Relaxed structures: Fm-3m K2S(110) on R-3m KPrS2(10-14)

3 cells of K2S(110) on 3 of KPrS2(10-14), with [1-1-2] along [20-2-1]; the film is strained by −1.1% and −2.8% in the plane and +1.8% along its normal. The learned potential PET-MAD placed the film on the substrate, for up to three pairs of terminations. DFT then relaxed up to 6 Å on each side of the interface, with the rest of the substrate held and the rest of the film rigid, and the same atoms of each slab alone.

The interface (60 K, 18 Pr and 57 S atoms), relaxed in r2SCAN+rVV10:
135
Lattice="0 8.7677 0 -12.6218 0 0 0 0 48" pbc="T T F"
S -12.62 1.022 6.863
S -8.413 1.022 6.863
S -4.206 1.022 6.863
K -10.515 7.359 6.93
K -6.308 7.359 6.93
K -2.101 7.359 6.93
Pr -10.518 2.86 7.113
Pr -6.311 2.86 7.113
Pr -2.104 2.86 7.113
S -8.415 4.882 7.158
S -4.208 4.882 7.158
S 0 4.882 7.158
S -10.519 3.033 9.92
S -6.312 3.033 9.92
S -2.105 3.033 9.92
K -8.416 0.628 10.035
K -4.209 0.628 10.035
K -0.002 0.628 10.035
Pr -8.417 5.048 10.022
Pr -4.209 5.048 10.022
Pr -0.002 5.048 10.022
S -10.523 7.008 10.183
S -6.316 7.008 10.183
S -2.109 7.008 10.183
S -8.414 5.134 12.948
S -4.207 5.134 12.948
S 0 5.134 12.948
K -10.518 2.711 13.102
K -6.311 2.711 13.102
K -2.104 2.711 13.102
Pr -10.518 7.095 13.102
Pr -6.311 7.095 13.102
Pr -2.104 7.095 13.102
S -8.414 0.288 13.256
S -4.207 0.288 13.256
S 0 0.288 13.256
S -10.518 7.153 15.981
S -6.311 7.153 15.981
S -2.104 7.153 15.981
Pr -8.414 0.346 16.135
Pr -4.207 0.346 16.135
Pr 0 0.346 16.135
K -8.414 4.73 16.135
K -4.207 4.73 16.135
K 0 4.73 16.135
S -10.518 2.307 16.289
S -6.311 2.307 16.289
S -2.104 2.307 16.289
S -8.395 0.427 19.032
S -4.198 0.444 18.999
S -0.029 0.43 19.023
K -6.288 6.802 19.113
Pr -10.541 2.343 19.159
Pr -6.267 2.385 19.201
Pr -2.127 2.475 19.217
S -8.43 4.381 19.171
K -2.067 6.731 19.211
K -10.571 6.796 19.255
S -4.231 4.395 19.377
S -12.588 4.309 19.46
Pr -8.404 4.541 21.851
S -10.364 2.418 22.012
K -4.165 8.765 21.977
K -0.041 0.069 22.09
S -2.274 2.456 22.085
S -6.334 2.596 22.166
S -6.397 6.485 22.248
K -8.397 0.053 22.408
Pr -4.243 4.684 22.411
S -1.928 6.363 22.385
Pr -12.573 4.204 22.452
S -10.502 6.189 22.779
S -12.608 3.027 25.145
K -3 2.459 25.201
K -9.505 2.723 25.193
K -11.327 8.325 25.165
K -5.45 8.385 25.176
S -4.358 5.269 25.258
K -7.525 5.764 25.254
K -1.358 5.857 25.394
S -8.402 8.676 25.611
S -4.155 1.159 27.838
K -0.987 1.36 27.858
K -5.319 4.083 27.909
S -8.458 4.222 27.912
K -11.576 4.252 27.872
K -3.241 7.007 27.933
S -0.063 7.183 27.894
K -7.328 1.313 28.018
K -9.506 7.155 28.025
K -3.176 2.704 30.558
S -0.016 2.731 30.559
K -9.481 2.754 30.558
K -7.383 5.627 30.558
S -4.224 5.654 30.559
K -1.067 5.676 30.558
K -11.59 8.55 30.558
S -8.431 8.576 30.559
K -5.274 8.599 30.558
K -7.383 1.243 33.208
S -4.224 1.27 33.21
K -1.067 1.292 33.209
K -11.59 4.166 33.208
S -8.431 4.192 33.21
K -5.274 4.215 33.209
K -9.481 7.137 33.209
K -3.176 7.088 33.208
S -0.016 7.115 33.21
K -3.176 2.704 35.859
S -0.016 2.731 35.86
K -9.481 2.754 35.859
K -7.383 5.627 35.859
S -4.224 5.654 35.86
K -1.067 5.676 35.859
K -11.59 8.55 35.859
S -8.431 8.576 35.86
K -5.274 8.599 35.859
K -7.375 1.254 38.459
K -1.072 1.285 38.455
K -11.582 4.177 38.459
K -5.279 4.208 38.455
K -9.486 7.13 38.455
K -3.168 7.099 38.459
S -4.226 1.27 38.566
S -8.434 4.193 38.566
S -0.019 7.116 38.566
S -0.016 2.726 40.978
S -4.223 5.649 40.978
S -8.431 8.571 40.978
K -9.554 2.664 41.138
K -3.101 2.79 41.142
K -1.139 5.587 41.138
K -7.308 5.712 41.142
K -5.346 8.51 41.138
K -11.515 8.635 41.142

The strained slab of Fm-3m K2S(110) alone (42 K and 21 S atoms), relaxed in r2SCAN+rVV10:
63
Lattice="0 8.7677 0 -12.6218 0 0 0 0 30.24" pbc="T T F"
K -9.552 2.682 7.189
K -3.102 2.799 7.2
K -1.151 5.588 7.195
K -7.322 5.719 7.193
K -5.345 8.522 7.193
K -11.515 8.643 7.201
S -0.017 2.735 7.357
S -4.237 5.653 7.353
S -8.435 8.584 7.358
S -4.23 1.275 9.761
S -8.44 4.2 9.764
S -0.025 7.12 9.762
K -7.376 1.263 9.87
K -1.079 1.283 9.869
K -11.583 4.189 9.868
K -5.293 4.21 9.87
K -9.498 7.135 9.87
K -3.173 7.104 9.866
K -3.181 2.708 12.466
S -0.022 2.735 12.467
K -9.487 2.758 12.466
K -7.388 5.631 12.466
S -4.229 5.658 12.467
K -1.072 5.68 12.466
K -11.596 8.553 12.466
S -8.436 8.58 12.467
K -5.28 8.603 12.466
K -7.388 1.247 15.117
S -4.229 1.274 15.118
K -1.072 1.296 15.117
K -11.596 4.17 15.117
S -8.436 4.196 15.118
K -5.28 4.219 15.117
K -9.487 7.141 15.117
K -3.181 7.092 15.117
S -0.022 7.119 15.118
K -3.181 2.708 17.767
S -0.022 2.735 17.768
K -9.487 2.758 17.767
K -7.388 5.631 17.767
S -4.229 5.658 17.768
K -1.072 5.68 17.767
K -11.596 8.553 17.767
S -8.436 8.58 17.768
K -5.28 8.603 17.767
K -7.38 1.258 20.367
K -1.077 1.289 20.363
K -11.588 4.181 20.367
K -5.284 4.212 20.363
K -9.492 7.134 20.363
K -3.173 7.103 20.367
S -4.232 1.274 20.475
S -8.439 4.197 20.475
S -0.024 7.12 20.475
S -0.022 2.73 22.887
S -4.229 5.653 22.887
S -8.436 8.575 22.887
K -9.559 2.669 23.046
K -1.145 5.591 23.046
K -5.352 8.514 23.046
K -3.106 2.794 23.051
K -7.313 5.716 23.051
K -11.521 8.639 23.051
